Relaxed surfaces of Hf3N2P2 (R-3m)

Miller indices refer to the conventional cell with roughly a = 3.6 Å, c = 28.8 Å. A slab's termination, or an adsorbate's site, needn't be the most stable one. Unless it was free, the lattice is the bulk crystal's, which may come from another functional.

A (0001) slab (Hf3N2P2), relaxed in r2SCAN:
7
Lattice="3.6052 0 0 -1.8026 3.1222 0 0 0 22.9215" pbc="T T F"
N 0 0 7.458
Hf 0 2.081 7.955
P 1.803 1.041 9.888
Hf 0 2.081 11.461
P 0 0 13.034
Hf 0 2.081 14.967
N 1.803 1.041 15.463

A (0001) slab with CO added as an adsorbate (CHf9N6OP6), relaxed in r2SCAN with the first 12 atoms held:
23
Lattice="0 6.2444 0 -5.4079 3.1222 0 0 0 22.9215" pbc="T T F"
N 0 0 6.208
N -1.803 3.122 6.208
N -3.605 6.244 6.208
Hf -3.605 2.081 6.705
Hf 0 2.081 6.705
Hf -1.803 5.204 6.705
P -1.803 1.041 8.638
P -3.605 4.163 8.638
P 0 4.163 8.638
Hf -3.605 2.081 10.211
Hf 0 2.081 10.211
Hf -1.803 5.204 10.211
P 0 0.007 11.782
P -1.797 3.119 11.782
P -3.611 6.241 11.782
Hf -3.604 2.083 13.691
Hf -1.802 5.205 13.691
Hf 0 2.081 13.798
N -3.574 4.147 14.215
N -5.407 7.322 14.215
N -1.833 7.269 14.214
C -5.394 5.241 16.14
O -5.381 5.277 17.267

A (0001) slab with CO added as an adsorbate (CHf9N6OP6), relaxed in r2SCAN with the first 12 atoms held:
23
Lattice="0 6.2444 0 -5.4079 3.1222 0 0 0 22.9215" pbc="T T F"
N 0 0 6.208
N -1.803 3.122 6.208
N -3.605 6.244 6.208
Hf -3.605 2.081 6.705
Hf 0 2.081 6.705
Hf -1.803 5.204 6.705
P -1.803 1.041 8.638
P -3.605 4.163 8.638
P 0 4.163 8.638
Hf -3.605 2.081 10.211
Hf 0 2.081 10.211
Hf -1.803 5.204 10.211
P -1.823 3.143 11.8
P -3.582 6.229 11.773
P -0.003 6.226 11.772
Hf -0.093 2.163 13.607
Hf -3.589 8.247 13.752
Hf -1.704 5.273 13.853
N -1.733 1.039 14.205
N -3.758 4.258 14.193
N -5.34 7.284 14.183
C -3.086 3.66 15.21
O -2.199 4.36 15.798
